Relaxed structures from a DFT study of these cases:
- bis(ethylcyclopentadienyl)ruthenium adsorbed on a full inhibitor layer of (dimethylamino)trimethylsilane (bound by SiMe3(NMe2) + H* → SiC3H9* + C2H7N; 3.9 per nm²), less one molecule per cell, on amorphous Ta2O5 with 4.7 OH per nm²
- bis(ethylcyclopentadienyl)ruthenium adsorbed on a full inhibitor layer of (dimethylamino)trimethylsilane (bound by SiMe3(NMe2) + H* → SiC3H9* + C2H7N; 3.9 per nm²) on amorphous Ta2O5 with 4.7 OH per nm²
- the reaction O-[C3H9Si]* + Ru(EtCp)2 → O-Ru(EtCp)* + [C3H9Si]EtCp (Ru(EtCp)2 = bis(ethylcyclopentadienyl)ruthenium) at a full inhibitor layer of (dimethylamino)trimethylsilane (bound by SiMe3(NMe2) + H* → SiC3H9* + C2H7N; 3.9 per nm²), less one molecule per cell, on amorphous Ta2O5 with 4.7 OH per nm²
- the reaction O-[C3H9Si]* + Ru(EtCp)2 → O-Ru(EtCp)* + [C3H9Si]EtCp (Ru(EtCp)2 = bis(ethylcyclopentadienyl)ruthenium) at a full inhibitor layer of (dimethylamino)trimethylsilane (bound by SiMe3(NMe2) + H* → SiC3H9* + C2H7N; 3.9 per nm²) on amorphous Ta2O5 with 4.7 OH per nm²
- the reaction O-H* + Ru(EtCp)2 → O-Ru(EtCp)* + EtCpH (Ru(EtCp)2 = bis(ethylcyclopentadienyl)ruthenium) at a full inhibitor layer of (dimethylamino)trimethylsilane (bound by SiMe3(NMe2) + H* → SiC3H9* + C2H7N; 3.9 per nm²), less one molecule per cell, on amorphous Ta2O5 with 4.7 OH per nm²
- the reaction O-H* + Ru(EtCp)2 → O-Ru(EtCp)* + EtCpH (Ru(EtCp)2 = bis(ethylcyclopentadienyl)ruthenium) at a full inhibitor layer of (dimethylamino)trimethylsilane (bound by SiMe3(NMe2) + H* → SiC3H9* + C2H7N; 3.9 per nm²) on amorphous Ta2O5 with 4.7 OH per nm²

They can include metastable forms and reference structures, such as a clean host or a free molecule. Learned potentials proposed many of the starting structures, and made any amorphous part.

A slab (C29H70O66RuSi5Ta24), relaxed in r2SCAN+rVV10 with the first 49 atoms held:
195
Lattice="11.1278 0 0 -0.443 11.4116 0 0 0 32.5" pbc="T T F"
H 3.724 9.519 6
H 2.882 7.387 6.176
O 2.842 9.295 6.318
O 2.924 6.495 6.567
H 0.595 9.244 6.573
H 1.854 0.684 7.546
O 0.745 9.534 7.479
H 6.773 5.905 7.679
O 9.882 7.999 7.74
O 7.698 6.181 7.752
O 4.599 10.291 7.785
O 2.536 0.328 8.125
O 4.84 5.154 8.054
Ta 2.679 9.712 8.248
Ta 3.183 6.081 8.387
O 7.596 0.341 8.471
O 9.711 10.951 8.577
H 5.228 4.593 8.747
O 1.61 5.16 8.701
O 10.525 2.332 8.774
O 10.202 5.142 8.752
Ta 9.133 6.652 8.841
O 3.209 7.957 8.753
Ta 5.841 0.005 9.033
O 1.934 2.64 8.963
Ta 10.502 9.309 9.037
O 4.866 1.625 9.154
Ta 9.224 1.087 9.33
Ta 0.371 3.85 9.551
O 7.918 2.576 9.663
O 1.227 9.525 9.707
Ta 3.028 1.444 9.814
O 8.508 8.423 9.819
O 3.427 10.754 9.916
O -0.254 7.551 10.129
O 3.652 5.793 10.381
O 8.093 5.995 10.474
O 5.946 4.169 10.618
O 5.814 10.594 10.649
Ta 7.89 4.029 10.814
O 9.86 3.814 10.904
O 9.649 0.663 11.041
O 5.704 8.032 10.97
O 10.435 9.963 11.014
O 1.763 1.004 11.234
O 3.557 2.826 11.165
O 1.224 3.877 11.188
Ta 7.494 7.897 11.373
O 2.809 8.551 11.393
Ta 4.32 4.605 11.545
Ta 0.81 8.417 11.554
Ta 4.373 9.524 11.617
Ta -0.187 11.401 12.2
O 1.238 6.771 12.424
O 7.714 9.418 12.44
O 3.79 11.236 12.521
O -0.047 2.023 12.587
O 7.996 3.481 12.581
Ta 1.945 2.738 12.718
O 10.207 8.098 12.734
O 0.994 9.977 12.727
O 2.898 4.64 12.926
O 5.355 5.498 12.896
Ta 10.012 3.578 13.003
O 9.911 5.425 12.968
O 7.659 6.822 12.999
O 4.811 9.032 13.369
O 3.605 2.362 13.683
O 9.733 11.106 13.678
O 1.697 0.892 13.759
O 0.761 3.935 13.809
Ta 3.569 0.466 14.099
Ta 1.743 5.839 14.057
Ta 9.632 6.99 14.071
Ta 8.229 10.15 14.14
O 6.794 11.348 14.217
Ta 6.453 5.958 14.328
O 2.908 7.306 14.405
O 9.391 3.268 14.804
O 0.115 6.579 14.943
O 8.593 8.442 14.924
O 2.957 10.171 15.035
O 8.288 5.715 15.165
Ta 4.013 8.602 15.178
O 6.267 4.28 15.28
O 5.544 7.193 15.272
H 0.051 10.055 15.311
O 5.007 0.801 15.453
O 2.405 5.039 15.657
Ta 7.982 3.838 15.948
H 1.97 1.974 16.01
Ta 6.688 0.312 16.08
O 5.626 9.706 16.054
H 10.809 1.507 16.244
O 8.209 10.774 16.157
O 7.447 2.054 16.295
C -0.176 9.788 16.344
H 3.674 2.335 16.418
H 10.763 8.715 16.391
H -0.144 3.939 16.744
H 6.097 9.151 16.69
C 2.641 2.405 16.759
H 0.74 9.972 16.907
Si 2.229 4.195 17.049
O 3.502 8.235 16.989
Si 9.584 10.781 17.127
C 10.554 1.142 17.243
H 7.949 7.51 17.167
C 0.45 4.399 17.538
H 9.769 1.78 17.647
H 0.184 5.455 17.576
H 6.318 6.952 17.581
H 2.546 1.81 17.67
O 8.236 4.464 17.701
H 4.472 4.707 17.833
H 0.302 1.259 17.884
O 6.58 0.116 18
C 7.312 7.164 17.985
H 0.79 7.804 18.099
H 1.987 10.9 18.081
H 3.742 11.012 18.12
C 3.473 4.93 18.22
H 3.364 6.011 18.202
H 0.182 3.922 18.482
Si 3.061 8.681 18.514
H 5.29 2.78 18.578
C 2.88 10.534 18.589
H 7.213 7.972 18.713
H 9.377 8.942 18.769
C 9.206 10.02 18.793
Si 7.984 5.661 18.852
C 1.446 7.861 18.969
H 8.353 2.588 19.13
H 8.175 10.196 19.099
H 10.311 6.523 19.167
H 4.216 1.578 19.29
H 3.413 4.577 19.252
C 5.163 2.1 19.424
H 1.586 6.849 19.352
Si 6.564 0.881 19.469
H 5.309 8.698 19.555
H 9.861 10.443 19.559
H 2.833 10.868 19.63
H 5.766 4.876 19.699
H 4.586 7.09 19.674
C 4.378 8.159 19.729
H 0.928 8.44 19.74
H 9.032 1.09 19.774
C 8.171 1.756 19.811
H 2.358 2.563 19.825
C 9.56 6.015 19.767
C 6.748 5.091 20.118
H 1.164 0.178 20.238
H 10.003 5.093 20.151
H 5.092 2.703 20.332
C 1.526 2.374 20.484
H 9.326 6.656 20.623
C 0.894 1.112 20.707
H 7.095 4.206 20.653
H 4.053 8.384 20.75
H 8.13 2.162 20.828
H 6.624 5.896 20.849
H 6.574 10.256 20.854
H 4.855 10.661 20.878
C 5.86 11.083 20.869
C 0.864 3.344 21.297
H 1.103 4.398 21.352
C 10.976 1.307 21.659
H 6.447 0.202 21.816
H 3.644 4.507 21.872
H 10.315 0.54 22.033
C 10.946 2.692 22.028
H 9.178 3.826 22.305
H 4.667 1.767 22.468
H 5.234 4.102 22.517
Ru 1.753 1.825 22.575
C 4.306 4.637 22.731
H 4.553 5.696 22.818
C 9.958 3.365 22.927
H 2.964 10.863 23
C 3.845 1.643 23.156
C 3.174 0.412 23.433
H 8.715 1.66 23.442
H 10.457 4.191 23.442
C 9.307 2.432 23.939
C 3.233 2.682 23.93
C 3.648 4.118 24.003
H 2.77 4.724 24.244
C 2.142 0.679 24.385
H 10.067 1.932 24.543
H 8.64 2.98 24.605
C 2.181 2.075 24.69
H 4.343 4.241 24.843
H 1.014 11.367 24.799
H 1.53 2.593 25.38

A slab (C29H70O66RuSi5Ta24), relaxed in r2SCAN+rVV10 with the first 49 atoms held:
195
Lattice="11.1278 0 0 -0.443 11.4116 0 0 0 32.5" pbc="T T F"
H 3.724 9.519 6
H 2.882 7.387 6.176
O 2.842 9.295 6.318
O 2.924 6.495 6.567
H 0.595 9.244 6.573
H 1.854 0.684 7.546
O 0.745 9.534 7.479
H 6.773 5.905 7.679
O 9.882 7.999 7.74
O 7.698 6.181 7.752
O 4.599 10.291 7.785
O 2.536 0.328 8.125
O 4.84 5.154 8.054
Ta 2.679 9.712 8.248
Ta 3.183 6.081 8.387
O 7.596 0.341 8.471
O 9.711 10.951 8.577
H 5.228 4.593 8.747
O 1.61 5.16 8.701
O 10.525 2.332 8.774
O 10.202 5.142 8.752
Ta 9.133 6.652 8.841
O 3.209 7.957 8.753
Ta 5.841 0.005 9.033
O 1.934 2.64 8.963
Ta 10.502 9.309 9.037
O 4.866 1.625 9.154
Ta 9.224 1.087 9.33
Ta 0.371 3.85 9.551
O 7.918 2.576 9.663
O 1.227 9.525 9.707
Ta 3.028 1.444 9.814
O 8.508 8.423 9.819
O 3.427 10.754 9.916
O -0.254 7.551 10.129
O 3.652 5.793 10.381
O 8.093 5.995 10.474
O 5.946 4.169 10.618
O 5.814 10.594 10.649
Ta 7.89 4.029 10.814
O 9.86 3.814 10.904
O 9.649 0.663 11.041
O 5.704 8.032 10.97
O 10.435 9.963 11.014
O 1.763 1.004 11.234
O 3.557 2.826 11.165
O 1.224 3.877 11.188
Ta 7.494 7.897 11.373
O 2.809 8.551 11.393
Ta 4.319 4.604 11.545
Ta 0.809 8.415 11.555
Ta 4.373 9.524 11.613
Ta -0.189 11.4 12.202
O 1.236 6.77 12.43
O 7.71 9.417 12.442
O 3.784 11.231 12.523
O -0.049 2.024 12.588
O 7.994 3.487 12.582
Ta 1.942 2.735 12.719
O 10.204 8.097 12.728
O 0.99 9.975 12.729
O 2.903 4.633 12.936
O 5.358 5.504 12.889
Ta 10.009 3.577 13.008
O 9.92 5.424 12.979
O 7.672 6.82 12.994
O 4.827 9.037 13.361
O 3.598 2.347 13.685
O 9.722 11.107 13.677
O 1.685 0.883 13.761
O 0.765 3.93 13.817
Ta 3.555 0.451 14.102
Ta 1.748 5.836 14.062
Ta 9.638 6.996 14.074
Ta 8.218 10.153 14.141
O 6.777 11.348 14.219
Ta 6.466 5.957 14.315
O 2.944 7.279 14.377
O 9.377 3.266 14.8
O 0.125 6.603 14.943
O 8.597 8.447 14.924
O 2.957 10.148 15.032
O 8.295 5.716 15.169
Ta 4.029 8.587 15.162
O 6.266 4.278 15.266
O 5.579 7.207 15.254
H 0.057 10.127 15.349
O 4.981 0.8 15.463
O 2.371 5.065 15.7
H 1.921 1.933 16.018
Ta 7.969 3.844 15.954
Ta 6.669 0.318 16.079
O 5.61 9.714 16.068
O 8.184 10.769 16.158
H 10.7 1.537 16.252
O 7.439 2.058 16.279
H 10.766 8.754 16.39
C -0.19 9.83 16.37
H 3.604 2.348 16.455
H 10.88 3.908 16.573
H 6.079 9.162 16.708
C 2.562 2.4 16.771
O 3.542 8.159 16.961
H 0.704 10.015 16.967
Si 2.102 4.18 17.053
Si 9.547 10.793 17.14
H 7.858 7.526 17.171
C 10.482 1.162 17.256
C 0.286 4.36 17.413
H 0.007 5.413 17.455
H 6.226 6.978 17.599
H 2.465 1.833 17.7
H 9.691 1.778 17.682
O 8.152 4.475 17.719
H 2.284 10.896 17.684
H 0.935 7.441 17.804
H 0.25 1.301 17.863
O 6.595 0.146 18.003
H 4.214 4.919 18.022
C 7.224 7.184 17.994
H -0.04 3.869 18.33
H 3.928 10.888 18.286
C 3.192 4.841 18.402
Si 2.997 8.631 18.443
C 2.929 10.489 18.463
H 5.313 2.848 18.633
H 2.873 5.837 18.697
C 1.303 7.888 18.73
H 7.135 7.994 18.723
H 9.307 8.961 18.79
C 9.171 10.044 18.81
Si 7.897 5.679 18.86
H 0.585 8.647 19.045
H 10.24 6.512 19.121
H 8.151 10.255 19.133
H 4.196 1.625 19.234
H 8.355 2.578 19.178
H 3.194 4.198 19.285
C 5.148 2.12 19.43
H 2.579 10.864 19.427
Si 6.542 0.894 19.48
H 1.317 7.114 19.499
H 9.855 10.45 19.562
H 5.68 4.908 19.717
H 5.15 8.555 19.67
C 9.483 6.051 19.753
H 4.335 6.991 19.767
C 4.179 8.07 19.775
H 1.054 0.733 19.855
H 9.008 1.104 19.915
C 8.144 1.769 19.878
C 6.662 5.128 20.135
H 9.914 5.146 20.19
H 5.048 2.666 20.37
H 0.055 3.16 20.477
H 9.268 6.743 20.573
C 1.382 1.366 20.666
H 7.003 4.253 20.69
H 6.537 5.949 20.848
H 3.781 8.339 20.759
H 4.81 10.599 20.753
C 5.793 11.061 20.838
H 8.045 2.215 20.872
H 6.537 10.261 20.862
C 0.858 2.654 20.993
H 2.117 5.668 21.063
H 0.729 9.714 21.382
H 10.252 8.994 21.48
H 3.021 0.167 21.626
C 2.419 1.063 21.603
H 6.281 0.163 21.804
H 0.536 8.026 21.887
C 0.105 9.026 21.958
H 8.975 10.975 21.972
C 1.562 3.157 22.135
C 2.351 5.533 22.121
H 3.391 5.204 22.185
C 2.529 2.166 22.503
H 2.271 6.504 22.615
Ru 0.539 1.302 22.672
H 0.373 4.842 22.656
C 9.912 0.014 22.821
C 1.41 4.507 22.758
H 8.844 1.973 23.024
H 3.224 2.246 23.326
C 9.605 1.295 23.377
C 0.006 9.484 23.407
C 10.537 10.846 23.581
H 1.614 4.433 23.829
H 0.998 9.477 23.869
H 10.529 8.763 23.973
C 10.478 1.517 24.484
C 0.196 0.373 24.607
H 10.495 2.394 25.113
H 0.966 0.229 25.35

A slab (C29H70O66RuSi5Ta24), relaxed in r2SCAN+rVV10 with the first 49 atoms held:
195
Lattice="11.1278 0 0 -0.443 11.4116 0 0 0 32.5" pbc="T T F"
H 3.724 9.519 6
H 2.882 7.387 6.176
O 2.842 9.295 6.318
O 2.924 6.495 6.567
H 0.595 9.244 6.573
H 1.854 0.684 7.546
O 0.745 9.534 7.479
H 6.773 5.905 7.679
O 9.882 7.999 7.74
O 7.698 6.181 7.752
O 4.599 10.291 7.785
O 2.536 0.328 8.125
O 4.84 5.154 8.054
Ta 2.679 9.712 8.248
Ta 3.183 6.081 8.387
O 7.596 0.341 8.471
O 9.711 10.951 8.577
H 5.228 4.593 8.747
O 1.61 5.16 8.701
O 10.525 2.332 8.774
O 10.202 5.142 8.752
Ta 9.133 6.652 8.841
O 3.209 7.957 8.753
Ta 5.841 0.005 9.033
O 1.934 2.64 8.963
Ta 10.502 9.309 9.037
O 4.866 1.625 9.154
Ta 9.224 1.087 9.33
Ta 0.371 3.85 9.551
O 7.918 2.576 9.663
O 1.227 9.525 9.707
Ta 3.028 1.444 9.814
O 8.508 8.423 9.819
O 3.427 10.754 9.916
O -0.254 7.551 10.129
O 3.652 5.793 10.381
O 8.093 5.995 10.474
O 5.946 4.169 10.618
O 5.814 10.594 10.649
Ta 7.89 4.029 10.814
O 9.86 3.814 10.904
O 9.649 0.663 11.041
O 5.704 8.032 10.97
O 10.435 9.963 11.014
O 1.763 1.004 11.234
O 3.557 2.826 11.165
O 1.224 3.877 11.188
Ta 7.494 7.897 11.373
O 2.809 8.551 11.393
Ta 4.319 4.604 11.544
Ta 0.81 8.416 11.554
Ta 4.373 9.524 11.614
Ta -0.189 11.4 12.201
O 1.237 6.768 12.422
O 7.713 9.416 12.444
O 3.784 11.233 12.522
O -0.05 2.024 12.588
O 7.995 3.487 12.584
Ta 1.942 2.736 12.719
O 10.209 8.098 12.731
O 0.992 9.977 12.728
O 2.9 4.634 12.926
O 5.358 5.502 12.891
Ta 10.011 3.579 13.007
O 9.918 5.426 12.976
O 7.67 6.822 12.997
O 4.819 9.036 13.364
O 3.595 2.351 13.69
O 9.722 11.109 13.676
O 1.686 0.886 13.761
O 0.761 3.933 13.809
Ta 3.556 0.454 14.101
Ta 1.746 5.836 14.054
Ta 9.639 6.995 14.075
Ta 8.221 10.154 14.143
O 6.776 11.343 14.22
Ta 6.462 5.959 14.318
O 2.929 7.289 14.385
O 9.391 3.277 14.809
O 0.125 6.595 14.944
O 8.606 8.451 14.93
O 2.957 10.154 15.037
O 8.294 5.72 15.168
Ta 4.022 8.59 15.168
O 6.267 4.288 15.278
O 5.57 7.21 15.253
H 0.113 10.303 15.387
O 4.985 0.803 15.458
O 2.399 5.027 15.656
Ta 7.977 3.847 15.952
Ta 6.67 0.322 16.08
H 1.889 1.929 16.076
O 5.607 9.716 16.074
O 8.186 10.785 16.16
H 10.671 1.594 16.307
O 7.437 2.062 16.271
H -0.336 8.85 16.292
C -0.168 9.925 16.371
H 3.599 2.25 16.497
H 6.084 9.159 16.704
C 2.562 2.379 16.811
H 10.947 3.959 16.796
Si 2.212 4.189 17.05
O 3.53 8.158 16.968
H 0.702 10.06 17.016
H 7.837 7.505 17.143
Si 9.54 10.83 17.155
C 10.445 1.208 17.305
C 0.441 4.451 17.549
H 0.195 5.512 17.537
H 6.215 6.946 17.6
H 9.645 1.813 17.729
O 8.201 4.468 17.716
H 2.432 1.849 17.759
H 4.459 4.677 17.828
H 2.263 10.911 17.76
H 0.205 1.346 17.925
O 6.582 0.162 18.003
C 7.218 7.163 17.976
H 0.727 7.907 17.973
C 3.463 4.884 18.23
H 3.966 10.883 18.162
H 3.355 5.964 18.264
H 0.185 4.033 18.524
Si 3.041 8.647 18.466
C 2.99 10.502 18.462
H 5.258 2.814 18.696
H 7.136 7.977 18.702
H 9.348 8.95 18.75
Si 7.927 5.679 18.848
C 9.164 10.025 18.8
C 1.373 7.909 18.852
H 10.251 6.572 19.087
H 8.128 10.18 19.103
H 8.302 2.578 19.242
H 3.401 4.476 19.241
H 1.466 6.882 19.204
H 4.153 1.604 19.343
Si 6.514 0.866 19.501
C 5.117 2.089 19.499
H 2.767 10.895 19.454
H 0.873 8.483 19.639
H 9.808 10.436 19.584
H 5.741 4.863 19.731
C 9.506 6.105 19.727
H 5.225 8.531 19.653
H 1.102 0.22 19.806
H 4.364 6.996 19.792
C 4.242 8.079 19.78
H 8.976 1.062 19.863
C 8.116 1.732 19.905
C 6.72 5.105 20.14
H 10.865 2.516 20.215
H 9.96 5.222 20.184
H 5.064 2.64 20.441
H 9.268 6.809 20.53
C 1.287 0.939 20.59
H 1.364 5.198 20.639
H 7.088 4.241 20.694
C 0.571 2.158 20.803
H 3.868 8.379 20.764
H 6.485 10.177 20.82
H 4.772 10.579 20.767
C 5.772 11.004 20.835
H 8.066 2.114 20.93
H 6.586 5.926 20.851
H 10.419 8.971 21.492
C 2.292 0.838 21.604
H 2.999 0.03 21.725
C 1.533 5.267 21.715
H 6.305 0.082 21.81
H 8.529 10.961 21.793
C 1.125 2.819 21.947
H 2.606 5.155 21.889
H 1.235 6.266 22.039
H 10.801 4.329 22.298
C 2.192 1.997 22.436
C 0.746 4.175 22.446
Ru 0.333 0.869 22.538
C 10.596 8.99 22.571
C 9.154 11.168 22.648
H 0.54 8.824 22.717
H 10.087 6.891 22.856
H 8.728 8.002 23.07
C 10.224 10.334 23.113
C 9.798 7.87 23.244
H 2.807 2.216 23.297
H 8.808 1.717 23.402
C 9.509 0.902 23.5
H 0.927 4.237 23.523
H 9.961 7.871 24.323
C -0.336 10.977 24.261
C 10.524 0.784 24.499
H 0.497 10.603 24.84
H 10.724 1.494 25.288

A slab (C15H52O66Si5Ta24), relaxed in r2SCAN+rVV10 with the first 49 atoms held:
162
Lattice="11.1278 0 0 -0.443 11.4116 0 0 0 30" pbc="T T F"
H 3.724 9.519 6
H 2.882 7.387 6.176
O 2.842 9.295 6.318
O 2.924 6.495 6.567
H 0.595 9.244 6.573
H 1.854 0.684 7.546
O 0.745 9.534 7.479
H 6.773 5.905 7.679
O 9.882 7.999 7.74
O 7.698 6.181 7.752
O 4.599 10.291 7.785
O 2.536 0.328 8.125
O 4.84 5.154 8.054
Ta 2.679 9.712 8.248
Ta 3.183 6.081 8.387
O 7.596 0.341 8.471
O 9.711 10.951 8.577
H 5.228 4.593 8.747
O 1.61 5.16 8.701
O 10.525 2.332 8.774
O 10.202 5.142 8.752
Ta 9.133 6.652 8.841
O 3.209 7.957 8.753
Ta 5.841 0.005 9.033
O 1.934 2.64 8.963
Ta 10.502 9.309 9.037
O 4.866 1.625 9.154
Ta 9.224 1.087 9.33
Ta 0.371 3.85 9.551
O 7.918 2.576 9.663
O 1.227 9.525 9.707
Ta 3.028 1.444 9.814
O 8.508 8.423 9.819
O 3.427 10.754 9.916
O -0.254 7.551 10.129
O 3.652 5.793 10.381
O 8.093 5.995 10.474
O 5.946 4.169 10.618
O 5.814 10.594 10.649
Ta 7.89 4.029 10.814
O 9.86 3.814 10.904
O 9.649 0.663 11.041
O 5.704 8.032 10.97
O 10.435 9.963 11.014
O 1.763 1.004 11.234
O 3.557 2.826 11.165
O 1.224 3.877 11.188
Ta 7.494 7.897 11.373
O 2.809 8.551 11.393
Ta 4.319 4.604 11.545
Ta 0.809 8.417 11.554
Ta 4.372 9.525 11.614
Ta -0.188 11.401 12.201
O 1.237 6.771 12.425
O 7.713 9.418 12.441
O 3.788 11.237 12.519
O -0.048 2.023 12.589
O 7.996 3.484 12.583
Ta 1.943 2.738 12.719
O 10.208 8.098 12.733
O 0.993 9.977 12.727
O 2.898 4.639 12.928
O 5.358 5.497 12.893
Ta 10.01 3.578 13.007
O 9.914 5.425 12.97
O 7.664 6.821 12.996
O 4.816 9.037 13.366
O 3.602 2.359 13.686
O 9.731 11.105 13.679
O 1.694 0.89 13.76
O 0.762 3.934 13.809
Ta 3.567 0.463 14.099
Ta 1.744 5.839 14.058
Ta 9.633 6.991 14.072
Ta 8.225 10.151 14.141
O 6.791 11.352 14.221
Ta 6.458 5.957 14.323
O 2.914 7.301 14.402
O 9.392 3.272 14.809
O 0.116 6.583 14.944
O 8.592 8.443 14.923
O 2.957 10.167 15.034
O 8.29 5.716 15.166
Ta 4.019 8.6 15.171
O 6.267 4.281 15.279
O 5.554 7.2 15.257
H 0.073 10.081 15.338
O 5.003 0.801 15.452
O 2.394 5.038 15.664
Ta 7.979 3.841 15.952
Ta 6.683 0.315 16.084
H 1.971 1.943 16.05
O 5.623 9.712 16.06
O 8.2 10.773 16.161
H 10.802 1.508 16.283
O 7.45 2.056 16.29
H 3.675 2.321 16.441
H 10.739 8.717 16.371
C -0.187 9.788 16.356
H 6.085 9.156 16.703
C 2.643 2.398 16.783
H 10.974 3.912 16.782
O 3.529 8.216 16.981
H 0.71 9.943 16.958
Si 2.23 4.189 17.053
H 7.852 7.506 17.137
Si 9.569 10.772 17.136
C 10.542 1.131 17.275
C 0.453 4.38 17.561
H 0.177 5.432 17.606
H 6.233 6.936 17.587
H 2.556 1.835 17.715
H 9.756 1.767 17.682
O 8.216 4.47 17.709
H 4.467 4.709 17.847
H 2.168 10.896 17.784
H 0.292 1.233 17.916
H 0.838 7.686 17.95
O 6.58 0.141 18.008
C 7.233 7.161 17.968
C 3.465 4.912 18.236
H 3.347 5.991 18.255
H 3.835 10.976 18.312
H 0.203 3.906 18.512
Si 3.036 8.667 18.489
C 2.869 10.52 18.529
H 5.291 2.818 18.679
H 7.14 7.974 18.692
H 9.317 8.912 18.739
Si 7.946 5.681 18.843
C 9.194 9.994 18.793
C 1.406 7.839 18.869
H 10.261 6.586 19.073
H 8.181 10.205 19.136
H 8.376 2.556 19.184
H 3.399 4.521 19.253
H 1.54 6.867 19.347
H 4.205 1.611 19.356
Si 6.559 0.871 19.495
C 5.168 2.104 19.494
H 0.8 8.457 19.538
H 9.893 10.366 19.548
H 2.538 10.864 19.514
H 5.25 8.662 19.601
H 5.757 4.879 19.725
C 9.528 6.105 19.715
H 4.493 7.071 19.723
H 9.023 1.048 19.846
C 4.303 8.144 19.754
C 8.174 1.731 19.867
C 6.74 5.108 20.134
H 9.994 5.22 20.153
H 5.131 2.667 20.429
H 9.296 6.798 20.53
H 7.101 4.235 20.677
H 3.952 8.391 20.76
H 4.831 10.613 20.822
H 8.115 2.143 20.88
H 6.615 5.923 20.854
H 6.554 10.235 20.877
C 5.828 11.05 20.864
H 6.36 0.167 21.818

A slab (C26H62O66RuSi4Ta24), relaxed in r2SCAN+rVV10 with the first 49 atoms held:
183
Lattice="11.1278 0 0 -0.443 11.4116 0 0 0 32.5" pbc="T T F"
H 3.724 9.519 6
H 2.882 7.387 6.176
O 2.842 9.295 6.318
O 2.924 6.495 6.567
H 0.595 9.244 6.573
H 1.854 0.684 7.546
O 0.745 9.534 7.479
H 6.773 5.905 7.679
O 9.882 7.999 7.74
O 7.698 6.181 7.752
O 4.599 10.291 7.785
O 2.536 0.328 8.125
O 4.84 5.154 8.054
Ta 2.679 9.712 8.248
Ta 3.183 6.081 8.387
O 7.596 0.341 8.471
O 9.711 10.951 8.577
H 5.228 4.593 8.747
O 1.61 5.16 8.701
O 10.525 2.332 8.774
O 10.202 5.142 8.752
Ta 9.133 6.652 8.841
O 3.209 7.957 8.753
Ta 5.841 0.005 9.033
O 1.934 2.64 8.963
Ta 10.502 9.309 9.037
O 4.866 1.625 9.154
Ta 9.224 1.087 9.33
Ta 0.371 3.85 9.551
O 7.918 2.576 9.663
O 1.227 9.525 9.707
Ta 3.028 1.444 9.814
O 8.508 8.423 9.819
O 3.427 10.754 9.916
O -0.254 7.551 10.129
O 3.652 5.793 10.381
O 8.093 5.995 10.474
O 5.946 4.169 10.618
O 5.814 10.594 10.649
Ta 7.89 4.029 10.814
O 9.86 3.814 10.904
O 9.649 0.663 11.041
O 5.704 8.032 10.97
O 10.435 9.963 11.014
O 1.763 1.004 11.234
O 3.557 2.826 11.165
O 1.224 3.877 11.188
Ta 7.494 7.897 11.373
O 2.809 8.551 11.393
Ta 4.322 4.609 11.553
Ta 0.813 8.419 11.554
Ta 4.374 9.518 11.611
Ta -0.197 11.404 12.204
O 1.239 6.773 12.433
O 7.729 9.416 12.438
O 3.763 11.217 12.499
O -0.062 2.029 12.563
O 8 3.495 12.587
Ta 1.935 2.731 12.709
O 10.217 8.109 12.743
O 1.004 9.986 12.718
O 2.901 4.625 12.93
O 5.359 5.5 12.914
Ta 10.02 3.59 12.989
O 9.915 5.439 12.983
O 7.668 6.831 13.01
O 4.816 9.022 13.358
O 3.565 2.318 13.674
O 9.737 11.101 13.696
O 1.631 0.885 13.756
O 0.756 3.934 13.798
Ta 3.489 0.409 14.066
Ta 1.738 5.823 14.06
Ta 9.639 7.01 14.083
Ta 8.218 10.163 14.139
O 6.745 11.329 14.153
Ta 6.462 5.967 14.349
O 2.969 7.237 14.382
O 9.42 3.249 14.8
O 0.126 6.608 14.95
O 8.596 8.468 14.941
O 2.918 10.119 15.013
O 8.312 5.721 15.185
Ta 4.012 8.576 15.164
O 6.283 4.322 15.323
O 5.597 7.225 15.312
O 4.902 0.803 15.392
O 2.358 5.015 15.67
H 0.029 10.231 15.828
Ta 8.032 3.839 15.933
Ta 6.609 0.368 15.979
O 5.584 9.725 16.029
H 1.635 2.077 16.055
O 8.109 10.818 16.137
O 7.395 2.069 16.184
H 3.379 2.105 16.44
H 6.241 9.121 16.397
H 10.57 8.779 16.652
H 10.511 1.636 16.845
C 2.383 2.375 16.796
C -0.374 9.848 16.77
O 3.49 8.196 16.963
Si 2.31 4.211 17.094
Si 9.259 10.78 17.359
H 0.352 5.632 17.526
H 0.405 9.964 17.525
H 2.306 10.811 17.486
H -0.083 3.923 17.621
C 10.157 1.127 17.746
H 2.193 1.812 17.712
O 8.46 4.244 17.699
H 4.678 4.257 17.723
O 6.437 0.222 17.903
C 0.682 4.656 17.888
H 3.935 5.842 17.916
H 9.296 1.674 18.135
C 3.783 4.772 18.083
H 9.19 6.964 18.331
C 2.812 10.569 18.422
H 5.775 10.824 18.369
H 10.956 1.17 18.492
H 0.871 7.836 18.458
Si 3.171 8.742 18.485
H 3.703 11.196 18.461
H 7.969 9.051 18.593
C 8.531 9.949 18.863
H 0.735 4.705 18.977
H 6.162 5.607 19.093
H 3.694 4.592 19.158
C 1.704 7.818 19.163
H 5.579 8.812 19.237
H 2.166 10.876 19.25
Si 8.477 4.801 19.279
C 9.304 6.469 19.299
H 1.948 6.773 19.363
H 7.869 10.624 19.406
H 10.369 6.413 19.517
H 9.329 9.631 19.541
H 4.454 2.357 19.592
H 4.808 7.279 19.619
C 4.643 8.358 19.577
H 1.834 2.946 19.831
C 6.713 5.005 19.817
H 6.182 4.058 19.934
H 10.366 3.369 20.051
H 8.837 7.109 20.053
H 1.361 8.271 20.098
H 6.652 1.508 20.181
C 3.779 1.95 20.329
C 2.388 2.253 20.446
H 8.805 2.597 20.352
C 9.336 3.55 20.358
H 4.463 8.7 20.6
H 6.674 5.532 20.775
H 5.039 10.841 20.85
C 6.637 1.197 21.227
C 4.113 0.973 21.319
H 0.93 4.976 21.299
H 7.57 0.665 21.426
H 9.35 3.915 21.39
C 5.436 0.305 21.511
C 1.848 1.464 21.506
H 0.82 1.463 21.836
H 6.609 2.091 21.854
H 3.646 5.674 21.864
H 1.402 6.548 21.943
C 2.913 0.677 22.044
C 0.795 5.663 22.138
H 10.879 5.978 22.158
Ru 3.391 2.786 22.31
H 5.044 11.327 22.532
H 5.855 4.342 22.618
C 3.695 4.926 22.641
H 2.39 11.381 22.857
C 4.87 4.218 23.038
C 1.197 4.995 23.444
C 2.602 4.48 23.452
H 0.518 4.167 23.668
C 4.516 3.331 24.097
C 3.119 3.491 24.35
H 1.082 5.713 24.267
H 5.186 2.667 24.621
H 2.545 2.968 25.1
